Relaxed crystal structures

PdAs (P-3m1), relaxed in r2SCAN:
{"group": "P-3m1", "cell": {"a": 3.897, "c": 5.844}, "sites": [["Pd", "2d", "1/3", "2/3", 0.1328], ["As", "2c", 0, 0, 0.2903]]}

PtAs (Cmc21), no spin, relaxed in r2SCAN:
{"group": "Cmc2_1", "cell": {"a": 11.992, "b": 6.312, "c": 5.635}, "sites": [["Pt", "4a", 0, 0.0377, 0], ["Pt", "8b", 0.1515, 0.4489, 0], ["As", "4a", 0, 0.3339, 0.2977], ["As", "8b", 0.1654, 0.177, 0.6757]]}

PtAs (P21/c), relaxed in r2SCAN:
{"group": "P2_1/c", "cell": {"a": 4.288, "b": 6.302, "c": 5.608, "beta": 108.01}, "sites": [["Pt", "4e", 0.1583, 0.2052, 0.0574], ["As", "4e", 0.2662, 0.5652, 0.248]]}
